Relaxed point defects in La2Se3O9 (Pnma)

Each is one defect in a periodic cell, named by the atoms that it adds and removes. Nearby atoms may have rearranged, and its site needn't be the most stable one. Unless it was free, the lattice is the bulk crystal's, which may come from another functional.

O in place of one La atom (La15O73Se24, charge -3), loosely relaxed in r2SCAN:
112
Lattice="-8.4763 0 7.1 -8.4763 0 -7.1 0 -14.3273 0" pbc="T T T"
Se -8.756 -10.673 -6.337
O -9.143 -6.433 -6.054
O -9.142 -0.577 -6.04
O -9.089 -9.185 -5.484
O -9.051 -11.828 -5.169
La -10.877 -13.471 -4.875
Se -8.827 -1.823 -4.897
La -11.103 -8.081 -4.81
Se -8.951 -5.306 -4.762
O -7.57 -6.056 -4.132
O -7.482 -1.275 -4.089
O -11.456 -10.492 -3.908
O -10.241 -5.791 -3.757
O -10.156 -1.533 -3.824
O -6.813 -8.533 -3.291
O -6.635 -12.946 -3.127
O -9.332 -13.406 -2.972
O -5.581 -3.68 -3.042
O -9.498 -8.246 -2.898
Se -12.35 -3.651 -2.921
Se -3.885 -3.609 -2.89
O -11.962 -13.815 -2.62
O -12.125 -7.733 -2.478
O -3.667 -7.721 -2.462
O -3.587 -13.865 -2.437
La -5.907 -0.887 -2.39
Se -8.02 -12.574 -2.269
Se -8.108 -8.969 -2.266
La -5.942 -6.223 -2.249
La -14.381 -0.838 -2.149
O -3.742 -4.978 -1.855
O -12.24 -2.269 -1.941
O -12.212 -4.962 -1.811
O -3.756 -2.295 -1.827
O -8.002 -4.978 -1.662
O -7.999 -2.283 -1.62
Se -12.226 -12.577 -1.415
La -10.121 -0.932 -1.359
Se -3.758 -12.572 -1.302
Se -12.397 -8.947 -1.269
Se -3.913 -8.936 -1.252
La -10.195 -6.276 -1.253
La -1.727 -6.242 -1.249
La -1.656 -0.937 -1.245
O -7.861 -13.739 -0.978
O -7.908 -7.779 -1.022
O -13.705 -13.171 -0.913
O -13.788 -8.189 -0.674
O -5.152 -13.18 -0.563
O -5.282 -8.169 -0.601
Se -8.117 -3.63 -0.597
O -1.335 -3.639 -0.489
O -9.812 -3.693 -0.423
O -10.979 -13.089 -0.342
O -2.461 -12.965 -0.248
O -11.104 -8.566 -0.217
O -2.615 -8.53 -0.221
O -14.425 -5.734 0.248
O -14.275 -1.578 0.173
O -5.923 -1.391 0.201
O -6.001 -5.729 0.26
O -7.202 -10.623 0.449
Se -8.903 -10.743 0.59
O -3.318 -6.062 0.642
O -11.631 -1.167 0.567
O -3.243 -1.134 0.609
O -15.557 -10.401 0.74
O -11.768 -6.127 0.663
O -12.686 -11.55 1.138
O -9.145 -6.612 1.074
O -9.002 -0.663 1.074
Se -13.006 -1.959 1.211
La -6.751 -13.434 1.266
La -6.866 -8.113 1.288
La -15.381 -7.968 1.276
Se -4.704 -5.358 1.305
Se -13.131 -5.338 1.292
Se -4.656 -1.769 1.283
O -8.987 -12.137 1.546
O -9.094 -9.444 1.706
O -13.162 -12.83 1.775
O -4.817 -9.376 1.828
O -13.263 -9.08 1.825
O -4.597 -12.064 1.892
La -11.037 -13.577 2.195
La -11.094 -8.073 2.321
Se -8.922 -5.394 2.283
Se -8.774 -1.829 2.319
O -4.853 -0.516 2.448
Se -13.316 -10.639 2.548
O -4.927 -6.586 2.503
O -13.391 -6.479 2.553
O -13.113 -0.973 2.609
Se -4.645 -10.707 2.916
O -7.543 -6.114 2.938
O -7.366 -1.142 2.937
O -10.208 -5.796 3.332
O -11.843 -10.522 3.369
O -10.033 -1.372 3.383
O -6.898 -12.796 3.623
O -6.853 -8.568 3.787
O -5.565 -3.751 4.001
O -9.602 -12.886 4.109
O -9.533 -8.322 4.211
Se -8.107 -12.535 4.814
La -5.94 -6.24 4.836
Se -8.113 -8.959 4.871
O -8.006 -4.987 5.413
O -7.963 -2.307 5.43
O -7.953 -13.994 5.692
O -7.912 -7.685 6.022
Se -8.107 -3.637 6.471

O in place of one La atom (La15O73Se24, charge -2, atomic moments summing to 0.8 μB), loosely relaxed in r2SCAN:
112
Lattice="-8.4763 0 7.1 -8.4763 0 -7.1 0 -14.3273 0" pbc="T T T"
Se -8.823 -10.626 -6.346
O -9.138 -6.458 -6.055
O -9.103 -0.612 -6.014
O -9.14 -9.171 -5.443
O -9.029 -11.813 -5.191
La -10.821 -13.498 -4.829
La -11.126 -8.023 -4.809
Se -8.938 -5.271 -4.808
Se -8.747 -1.792 -4.818
O -7.543 -5.983 -4.163
O -7.415 -1.146 -4.063
O -11.436 -10.375 -3.865
O -10.226 -5.688 -3.774
O -10.059 -1.451 -3.738
O -6.866 -8.49 -3.322
O -6.539 -12.958 -3.187
O -5.574 -3.729 -3.02
O -9.291 -13.243 -2.915
O -9.513 -8.099 -2.91
Se -3.879 -3.653 -2.882
Se -12.313 -3.587 -2.888
O -3.688 -7.846 -2.557
O -11.839 -13.842 -2.517
O -12.165 -7.704 -2.471
O -3.502 -13.943 -2.402
La -5.833 -0.914 -2.377
Se -7.885 -12.519 -2.283
Se -8.169 -8.918 -2.299
La -5.956 -6.25 -2.271
O -3.734 -5.064 -1.895
O -12.15 -2.24 -1.868
O -12.182 -4.942 -1.829
O -3.744 -2.384 -1.766
O -7.986 -4.956 -1.648
O -7.938 -2.252 -1.623
Se -12.258 -12.501 -1.485
Se -3.608 -12.594 -1.308
Se -3.913 -8.996 -1.284
La -1.707 -6.276 -1.265
La -10.18 -6.201 -1.259
La -10.034 -0.827 -1.309
Se -12.404 -8.901 -1.248
La -1.643 -1.052 -1.163
O -13.786 -13.066 -1.092
O -7.754 -13.698 -1.005
O -7.909 -7.781 -1.022
O -5.29 -8.245 -0.653
O -5.081 -13.012 -0.607
O -13.752 -8.126 -0.584
Se -8.067 -3.596 -0.594
O -1.305 -3.67 -0.466
O -9.759 -3.618 -0.393
O -2.627 -8.546 -0.262
O -2.416 -13.108 -0.186
O -11.166 -12.777 -0.198
O -11.086 -8.509 -0.231
O -5.987 -5.795 0.24
O -14.425 -5.673 0.225
O -14.186 -1.577 0.194
O -5.841 -1.237 0.187
O -7.197 -10.624 0.477
Se -8.905 -10.731 0.564
O -3.307 -6.053 0.627
O -11.579 -0.987 0.566
O -15.626 -10.3 0.693
O -11.747 -6 0.691
O -3.186 -1.299 0.731
O -9.15 -6.599 1.071
Se -12.852 -1.991 1.133
O -8.947 -0.557 1.107
La -6.677 -13.33 1.244
La -6.859 -8.123 1.276
La -15.406 -7.945 1.267
Se -4.702 -5.353 1.274
Se -13.174 -5.347 1.333
Se -4.691 -1.75 1.344
O -14.148 -12.19 1.377
O -13.407 -13.217 1.538
O -9.017 -12.142 1.486
O -9.133 -9.448 1.692
O -13.21 -9.403 1.811
O -4.81 -9.366 1.811
O -4.506 -12.043 1.953
La -11.106 -8.003 2.235
La -10.965 -13.528 2.295
Se -8.912 -5.384 2.283
Se -8.739 -1.77 2.315
O -13.418 -6.64 2.469
O -4.914 -6.55 2.504
O -4.805 -0.449 2.474
Se -13.651 -10.758 2.735
O -12.987 -1.211 2.653
Se -4.608 -10.659 2.94
O -7.523 -6.094 2.921
O -7.26 -1.222 2.884
O -12.147 -11.412 3.033
O -10.194 -5.795 3.335
O -9.922 -1.218 3.43
O -6.966 -12.77 3.554
O -6.839 -8.557 3.779
O -9.624 -12.561 4.147
O -5.535 -3.65 4.08
O -9.539 -8.325 4.151
Se -8.08 -12.5 4.829
Se -8.124 -8.971 4.826
La -5.918 -6.211 4.827
La -5.908 -0.87 4.946
O -7.99 -5.01 5.411
O -7.934 -2.335 5.45
O -8.018 -14.046 5.563
O -7.93 -7.719 6.003
Se -8.075 -3.672 6.484

O in place of one Se atom (La16O73Se23, charge -2), loosely relaxed in r2SCAN:
112
Lattice="-8.4763 0 7.1 -8.4763 0 -7.1 0 -14.3273 0" pbc="T T T"
Se -8.821 -10.666 -6.569
O -9.105 -6.551 -6.077
O -9.091 -0.554 -6.042
O -8.953 -12.06 -5.604
O -8.981 -9.357 -5.47
La -10.943 -13.324 -4.823
La -11.026 -8.096 -4.836
Se -8.87 -5.389 -4.817
Se -8.958 -1.777 -4.814
O -7.494 -6.149 -4.197
O -7.481 -1.235 -4.212
O -11.383 -10.695 -4.016
O -10.164 -5.813 -3.789
O -10.18 -1.242 -3.747
O -6.878 -12.939 -3.435
O -6.775 -8.612 -3.329
O -9.205 -13.203 -3.084
O -5.616 -3.787 -3.074
O -9.451 -8.319 -2.951
O -8.098 -12.299 -2.948
Se -3.942 -3.583 -2.873
Se -12.288 -3.556 -2.842
O -3.632 -13.697 -2.513
O -11.98 -13.595 -2.495
O -3.6 -7.754 -2.513
O -12.077 -7.728 -2.506
Se -8.069 -9.054 -2.301
La -5.908 -6.263 -2.287
La -6.153 -0.694 -2.175
O -12.183 -4.939 -1.821
O -3.719 -4.941 -1.825
O -12.226 -2.21 -1.814
O -3.892 -2.229 -1.843
O -7.966 -5.039 -1.742
O -8.192 -2.366 -1.716
Se -3.825 -12.508 -1.278
Se -12.345 -12.439 -1.27
Se -3.822 -8.956 -1.29
Se -12.333 -8.936 -1.297
La -10.127 -6.293 -1.27
La -1.692 -6.226 -1.294
La -1.747 -0.92 -1.275
La -9.858 -0.488 -1.288
O -7.861 -7.86 -1.057
O -7.752 -14.091 -0.847
O -13.705 -13.234 -0.654
Se -8.111 -3.698 -0.664
O -5.189 -13.219 -0.594
O -13.694 -8.189 -0.625
O -5.2 -8.24 -0.627
O -1.355 -3.589 -0.468
O -2.51 -12.92 -0.269
O -11.03 -8.594 -0.25
O -2.524 -8.559 -0.255
O -9.753 -3.943 -0.311
O -11.056 -12.747 -0.19
O -5.948 -5.803 0.239
O -14.396 -5.716 0.244
O -14.378 -1.385 0.215
O -5.898 -1.459 0.31
O -15.602 -10.607 0.391
Se -8.809 -10.729 0.605
O -7.108 -10.658 0.552
O -11.728 -6.142 0.623
O -3.263 -6.104 0.626
O -11.695 -0.973 0.617
O -3.225 -1.07 0.66
O -9.082 -6.648 1.083
La -6.859 -13.488 1.18
La -15.301 -13.441 1.299
La -15.269 -8.071 1.274
La -6.8 -8.115 1.27
Se -13.083 -5.369 1.28
Se -4.652 -5.383 1.271
Se -4.595 -1.807 1.339
Se -13.066 -1.71 1.271
O -9.189 -0.479 1.265
O -8.976 -12.076 1.639
O -9.012 -9.392 1.671
O -13.235 -12.056 1.83
O -4.679 -12.09 1.833
O -4.715 -9.376 1.844
O -13.214 -9.366 1.858
La -11.072 -13.373 2.277
La -11.032 -8.102 2.255
Se -8.878 -5.396 2.262
Se -8.937 -1.812 2.326
O -13.338 -6.579 2.49
O -4.87 -6.576 2.503
O -13.366 -0.485 2.458
O -4.84 -0.606 2.553
Se -13.134 -10.73 2.896
Se -4.603 -10.749 2.872
O -7.496 -6.085 2.956
O -7.499 -1.22 2.983
O -11.436 -10.732 3.106
O -10.182 -5.775 3.301
O -10.207 -1.512 3.429
O -6.789 -12.98 3.766
O -6.76 -8.559 3.777
O -5.515 -3.633 4.041
O -9.467 -13.278 4.136
O -9.449 -8.249 4.159
Se -8.077 -12.57 4.796
Se -8.054 -8.941 4.82
La -5.899 -6.191 4.83
La -5.897 -0.921 4.842
O -7.985 -4.914 5.434
O -7.993 -2.209 5.482
O -7.867 -13.77 6.02
O -7.839 -7.718 6.024
Se -8.131 -3.572 6.495

O in place of one Se atom (La16O73Se23, charge -4), loosely relaxed in r2SCAN:
112
Lattice="-8.4763 0 7.1 -8.4763 0 -7.1 0 -14.3273 0" pbc="T T T"
Se -8.965 -10.748 -6.46
O -9.172 -6.545 -6.059
O -9.177 -0.626 -6.059
O -9.075 -12.086 -5.409
O -9.08 -9.41 -5.409
La -11.043 -13.459 -4.865
La -11.045 -8.036 -4.865
Se -8.862 -5.419 -4.799
Se -8.875 -1.757 -4.799
O -11.405 -10.757 -4.054
O -7.564 -6.258 -4.119
O -7.569 -0.93 -4.121
O -10.207 -5.739 -3.784
O -10.216 -1.429 -3.781
O -6.856 -12.843 -3.205
O -6.86 -8.679 -3.209
O -9.533 -13.255 -2.923
O -9.537 -8.244 -2.923
Se -12.371 -3.585 -2.806
Se -4.003 -3.577 -2.824
O -12.124 -13.791 -2.553
O -5.706 -3.577 -2.642
O -12.125 -7.696 -2.548
O -3.632 -13.871 -2.435
O -3.622 -7.604 -2.428
La -5.924 -6.243 -2.305
La -5.933 -0.926 -2.296
Se -8.174 -12.515 -2.213
Se -8.178 -8.986 -2.211
O -12.285 -4.939 -1.752
O -3.72 -4.913 -1.788
O -12.292 -2.229 -1.753
O -3.723 -2.242 -1.785
O -8.061 -4.944 -1.725
O -8.067 -2.222 -1.718
Se -12.255 -12.478 -1.412
Se -12.244 -9.015 -1.412
Se -3.879 -12.564 -1.341
Se -3.867 -8.923 -1.347
La -1.687 -6.23 -1.324
La -1.692 -0.928 -1.324
La -10.176 -6.295 -1.23
La -10.181 -0.87 -1.231
O -7.941 -13.763 -1.027
O -7.934 -7.731 -1.034
O -13.735 -12.986 -0.794
O -13.727 -8.529 -0.785
Se -8.138 -3.585 -0.684
O -5.273 -13.222 -0.642
O -5.269 -8.282 -0.649
O -10.998 -12.936 -0.36
O -10.992 -8.55 -0.357
O -9.829 -3.588 -0.44
O -1.276 -3.583 -0.409
O -2.6 -12.883 -0.246
O -2.595 -8.607 -0.245
O -5.968 -5.781 0.223
O -5.976 -1.391 0.23
O -14.391 -5.994 0.281
O -14.399 -1.176 0.282
O -15.744 -10.748 0.441
O -7.169 -10.743 0.429
O -3.292 -6.102 0.598
O -3.299 -1.06 0.6
Se -8.904 -10.742 0.718
O -11.746 -6.243 0.686
O -11.754 -0.912 0.682
O -9.064 -6.532 1.062
Se -13.063 -5.262 1.1
Se -13.068 -1.889 1.111
O -9.073 -0.632 1.064
La -6.837 -13.376 1.258
La -15.182 -13.249 1.32
La -15.182 -8.249 1.317
La -6.83 -8.116 1.253
Se -4.671 -5.374 1.252
Se -4.675 -1.793 1.256
O -11.085 -10.735 1.563
O -8.826 -12.133 1.727
O -8.818 -9.354 1.732
O -4.738 -12.11 1.851
O -4.731 -9.384 1.854
O -13.309 -12.788 2.048
O -13.301 -8.636 2.073
La -11.177 -13.088 2.247
La -11.161 -8.384 2.25
Se -8.837 -5.347 2.287
Se -8.842 -1.817 2.289
O -4.865 -6.559 2.491
O -4.871 -0.608 2.495
O -13.289 -5.741 2.705
O -13.292 -1.374 2.707
Se -4.621 -10.748 2.88
O -11.057 -10.738 3.033
O -7.461 -6.086 2.961
O -7.468 -1.075 2.963
O -10.103 -5.647 3.366
O -10.11 -1.52 3.368
O -6.823 -12.897 3.75
O -6.817 -8.589 3.748
O -5.568 -3.59 4.029
O -9.505 -13.266 4.216
O -9.498 -8.222 4.221
Se -8.113 -12.537 4.822
Se -8.104 -8.952 4.822
La -5.94 -6.351 4.857
La -5.944 -0.812 4.858
O -7.94 -4.932 5.459
O -7.943 -2.231 5.46
O -7.829 -13.764 6.007
O -7.819 -7.724 6.006
Se -8.062 -3.582 6.499

O in place of one Se atom (La16O73Se23, charge -1, atomic moments summing to 0.9 μB), loosely relaxed in r2SCAN:
112
Lattice="-8.4763 0 7.1 -8.4763 0 -7.1 0 -14.3273 0" pbc="T T T"
Se -8.834 -10.729 -6.526
O -9.112 -6.565 -6.066
O -9.084 -0.595 -6.076
O -8.975 -12.118 -5.535
O -8.962 -9.4 -5.452
La -11.038 -13.358 -4.886
La -11.027 -8.091 -4.842
Se -8.881 -5.382 -4.823
Se -8.911 -1.718 -4.776
O -7.491 -6.118 -4.203
O -7.472 -1.047 -4.201
O -11.411 -10.76 -4.06
O -10.172 -5.807 -3.79
O -10.13 -1.131 -3.735
O -6.94 -12.729 -3.37
O -6.778 -8.573 -3.331
O -9.456 -8.308 -2.952
O -5.631 -3.688 -3.023
O -9.187 -12.92 -2.936
O -8.091 -12.151 -2.89
Se -3.944 -3.564 -2.862
Se -12.267 -3.546 -2.835
O -3.643 -13.702 -2.518
O -11.869 -13.605 -2.508
O -3.596 -7.754 -2.506
O -12.082 -7.727 -2.503
Se -8.067 -9.021 -2.297
La -5.906 -6.276 -2.278
La -6.131 -0.817 -2.146
O -12.189 -4.928 -1.819
O -3.738 -4.937 -1.839
O -8.156 -2.399 -1.805
O -12.159 -2.193 -1.813
O -3.856 -2.222 -1.81
O -7.974 -5.065 -1.739
Se -12.275 -12.454 -1.29
Se -3.862 -12.524 -1.282
Se -3.816 -8.966 -1.289
Se -12.329 -8.938 -1.294
La -10.141 -6.283 -1.271
La -1.687 -6.23 -1.294
La -1.731 -0.946 -1.276
La -9.903 -0.651 -1.217
O -7.859 -7.832 -1.057
O -7.786 -14.157 -0.911
O -13.655 -13.249 -0.713
Se -8.1 -3.7 -0.701
O -5.222 -13.275 -0.621
O -5.204 -8.261 -0.63
O -13.698 -8.203 -0.625
O -1.344 -3.579 -0.459
O -9.755 -3.861 -0.352
O -2.547 -12.928 -0.267
O -11.021 -12.791 -0.181
O -11.028 -8.579 -0.248
O -2.521 -8.568 -0.248
O -5.951 -5.809 0.238
O -14.397 -5.717 0.244
O -14.378 -1.372 0.214
O -5.905 -1.506 0.306
O -15.615 -10.726 0.421
O -7.136 -10.688 0.498
Se -8.832 -10.737 0.612
O -11.728 -6.126 0.627
O -3.268 -6.11 0.617
O -11.691 -1.018 0.637
O -3.234 -1.077 0.664
O -9.084 -6.635 1.082
La -6.893 -13.512 1.153
La -15.267 -13.427 1.2
La -15.272 -8.054 1.277
La -6.807 -8.105 1.272
Se -13.087 -5.363 1.283
Se -4.654 -5.386 1.267
Se -4.598 -1.826 1.344
Se -13.083 -1.718 1.287
O -9.189 -0.5 1.259
O -8.971 -12.081 1.661
O -8.997 -9.394 1.675
O -4.734 -12.103 1.796
O -13.212 -9.369 1.849
O -4.728 -9.383 1.843
O -13.274 -12.072 1.855
La -11.071 -13.379 2.289
La -11.023 -8.089 2.26
Se -8.877 -5.389 2.267
Se -8.946 -1.842 2.321
O -13.339 -6.571 2.495
O -4.867 -6.574 2.503
O -4.855 -0.597 2.532
O -13.363 -0.48 2.462
Se -4.636 -10.767 2.852
Se -13.128 -10.723 2.897
O -7.493 -6.075 2.958
O -7.498 -1.266 2.964
O -11.43 -10.759 3.072
O -10.179 -5.775 3.306
O -10.21 -1.523 3.424
O -6.791 -13.035 3.732
O -6.76 -8.55 3.783
O -9.461 -13.318 4.149
O -5.494 -3.564 4.06
O -9.449 -8.261 4.168
Se -8.063 -12.581 4.761
Se -8.05 -8.944 4.828
La -5.9 -6.195 4.836
La -5.901 -0.963 4.819
O -7.984 -4.912 5.439
O -7.984 -2.212 5.473
O -7.837 -13.743 6.024
O -7.838 -7.721 6.033
Se -8.121 -3.569 6.499

O in place of one Se atom (La16O73Se23, charge -3, atomic moments summing to 0.8 μB), loosely relaxed in r2SCAN:
112
Lattice="-8.4763 0 7.1 -8.4763 0 -7.1 0 -14.3273 0" pbc="T T T"
Se -8.932 -10.744 -6.445
O -9.165 -6.562 -6.059
O -9.169 -0.606 -6.056
O -9.042 -12.084 -5.397
O -9.046 -9.404 -5.399
La -11.038 -13.427 -4.862
La -11.037 -8.06 -4.865
Se -8.864 -5.423 -4.806
Se -8.874 -1.749 -4.806
O -11.416 -10.751 -4.084
O -7.548 -6.236 -4.128
O -7.552 -0.948 -4.128
O -10.203 -5.761 -3.786
O -10.21 -1.406 -3.783
O -6.815 -12.863 -3.211
O -6.816 -8.658 -3.215
O -9.508 -13.239 -2.922
O -9.511 -8.259 -2.923
Se -12.372 -3.585 -2.82
Se -3.972 -3.579 -2.834
O -5.681 -3.577 -2.726
O -12.096 -13.793 -2.539
O -12.097 -7.696 -2.539
O -3.632 -13.864 -2.426
O -3.628 -7.614 -2.426
La -5.926 -6.227 -2.292
La -5.932 -0.941 -2.281
Se -8.136 -12.517 -2.223
Se -8.139 -8.984 -2.224
O -12.288 -4.942 -1.769
O -3.717 -4.916 -1.797
O -12.292 -2.23 -1.766
O -3.718 -2.245 -1.792
O -8.054 -4.944 -1.717
O -8.06 -2.225 -1.711
Se -12.262 -12.48 -1.404
Se -12.258 -9.012 -1.407
Se -3.889 -12.566 -1.323
Se -3.881 -8.922 -1.331
La -10.173 -6.302 -1.263
La -1.686 -6.247 -1.304
La -10.177 -0.866 -1.261
La -1.69 -0.912 -1.302
O -7.926 -13.753 -1.022
O -7.922 -7.743 -1.028
O -13.746 -13.01 -0.807
O -13.743 -8.496 -0.806
Se -8.148 -3.587 -0.675
O -5.27 -13.247 -0.619
O -5.268 -8.255 -0.627
O -9.842 -3.59 -0.457
O -1.284 -3.586 -0.417
O -11.015 -12.903 -0.324
O -11.014 -8.586 -0.325
O -2.597 -12.878 -0.241
O -2.595 -8.607 -0.244
O -5.964 -5.75 0.234
O -5.969 -1.425 0.245
O -14.393 -5.98 0.277
O -14.4 -1.189 0.284
O -7.122 -10.746 0.394
O -15.711 -10.744 0.456
Se -8.81 -10.745 0.642
O -11.743 -6.216 0.645
O -3.286 -6.104 0.605
O -3.292 -1.057 0.61
O -11.751 -0.943 0.647
O -9.068 -6.527 1.045
O -9.076 -0.64 1.05
Se -13.072 -5.264 1.11
Se -13.079 -1.884 1.133
La -6.837 -13.439 1.278
La -15.154 -13.248 1.323
La -15.154 -8.244 1.319
La -6.833 -8.058 1.272
Se -4.658 -5.37 1.267
Se -4.659 -1.797 1.275
O -8.883 -12.102 1.683
O -8.877 -9.387 1.682
O -4.761 -12.11 1.845
O -4.754 -9.38 1.846
O -11.298 -10.736 1.867
O -13.238 -12.763 1.998
O -13.234 -8.677 2.011
La -11.183 -13.283 2.253
La -11.167 -8.192 2.251
Se -8.86 -5.348 2.283
Se -8.865 -1.818 2.289
O -4.876 -6.57 2.49
O -4.88 -0.597 2.498
O -13.253 -5.853 2.686
O -13.258 -1.254 2.694
Se -4.637 -10.746 2.87
O -7.478 -6.082 2.947
O -7.484 -1.081 2.954
O -11.286 -10.737 3.208
O -10.131 -5.701 3.345
O -10.139 -1.465 3.349
O -6.83 -12.911 3.739
O -6.828 -8.578 3.735
O -5.574 -3.588 4.026
O -9.51 -13.215 4.214
O -9.506 -8.275 4.215
Se -8.096 -12.533 4.832
Se -8.092 -8.955 4.831
La -5.943 -6.338 4.852
La -5.944 -0.828 4.857
O -7.956 -4.934 5.44
O -7.959 -2.23 5.445
O -7.836 -13.773 6.006
O -7.831 -7.713 6.003
Se -8.071 -3.584 6.483

La in place of one O atom (La17O71Se24, charge +1), loosely relaxed in r2SCAN:
112
Lattice="-8.4763 0 7.1 -8.4763 0 -7.1 0 -14.3273 0" pbc="T T T"
Se -8.875 -10.773 -6.421
O -9.137 -0.424 -6.021
O -8.993 -6.767 -5.814
O -8.951 -12.126 -5.381
Se -9.49 -2.016 -5.438
O -8.972 -9.452 -5.347
O -7.894 -2.549 -5.191
La -11.057 -13.382 -4.85
La -11.045 -8.21 -4.711
Se -9.132 -5.455 -4.737
O -11.416 -10.778 -4.015
O -10.005 -1.683 -3.822
O -10.345 -5.996 -3.676
O -7.734 -5.647 -3.749
O -6.932 -13.188 -3.45
O -6.889 -8.46 -3.335
O -5.568 -3.302 -3.014
O -9.563 -13.267 -2.945
Se -3.858 -3.517 -2.866
La -7.958 -3.225 -2.908
Se -12.251 -3.591 -2.754
O -9.539 -8.465 -2.749
Se -8.163 -12.382 -2.553
O -12.105 -13.81 -2.476
O -3.499 -13.629 -2.522
O -12.112 -7.814 -2.411
O -3.611 -7.692 -2.385
Se -8.047 -8.986 -2.183
La -5.851 -6.434 -2.168
La -5.7 -0.621 -2.174
O -3.835 -4.884 -1.862
O -7.849 -1.326 -1.888
O -3.582 -2.203 -1.821
O -12.316 -4.97 -1.733
O -12.065 -2.254 -1.707
Se -12.287 -12.478 -1.376
Se -3.703 -12.372 -1.326
La -10.053 -0.745 -1.279
Se -12.34 -9.034 -1.212
Se -3.794 -8.985 -1.234
La -1.621 -6.265 -1.222
O -9.444 -3.977 -1.209
La -10.216 -6.309 -1.128
O -7.95 -13.012 -0.992
O -7.846 -7.708 -1.02
O -13.761 -12.97 -0.734
O -5.157 -12.988 -0.708
O -13.789 -8.374 -0.633
O -5.275 -8.412 -0.64
Se -7.826 -4.525 -0.369
O -1.077 -3.977 -0.356
O -11.065 -12.858 -0.241
O -2.475 -12.805 -0.24
O -11.132 -8.572 -0.108
O -2.592 -8.544 -0.12
O -14.3 -1.237 0.073
O -5.878 -1.182 0.223
O -14.49 -5.885 0.253
O -5.755 -5.886 0.255
O -15.653 -10.764 0.477
Se -8.82 -10.706 0.646
O -7.113 -10.638 0.632
O -3.231 -0.94 0.555
O -3.109 -6.001 0.74
O -11.802 -6.027 0.785
O -11.69 -1.013 0.768
O -9.049 -0.452 1.019
La -15.239 -13.391 1.138
La -6.805 -13.285 1.186
O -9.281 -6.753 1.24
Se -13.142 -1.759 1.212
Se -4.605 -1.719 1.206
La -15.281 -8.19 1.265
La -6.831 -8.115 1.339
Se -13.267 -5.394 1.338
Se -4.555 -5.4 1.374
O -8.971 -12.053 1.69
O -9.038 -9.382 1.698
O -4.727 -12.099 1.841
O -13.224 -12.138 1.887
O -13.256 -9.431 1.928
O -4.76 -9.398 1.93
La -10.973 -13.329 2.225
Se -8.873 -1.746 2.169
Se -8.934 -5.45 2.337
La -11.057 -8.12 2.37
O -4.806 -6.647 2.539
O -13.6 -0.654 2.466
O -4.762 -0.613 2.511
O -13.538 -6.601 2.556
O -7.45 -6.117 2.833
O -7.431 -1.184 2.827
Se -13.125 -10.798 2.942
Se -4.645 -10.78 2.924
O -11.433 -10.77 3.123
O -10.094 -1.264 3.275
O -10.143 -5.887 3.488
O -6.76 -12.987 3.666
O -6.854 -8.616 3.812
O -5.452 -3.427 4.062
O -9.427 -13.067 4.184
O -9.546 -8.452 4.287
La -5.873 -0.967 4.738
Se -7.947 -12.5 4.778
La -5.912 -6.348 4.824
Se -8.093 -9.03 4.913
O -7.879 -4.968 5.17
O -8.097 -2.255 5.411
La -10.059 -0.728 5.691
O -7.791 -13.782 5.942
O -7.898 -7.74 6.066
Se -7.92 -3.699 6.327
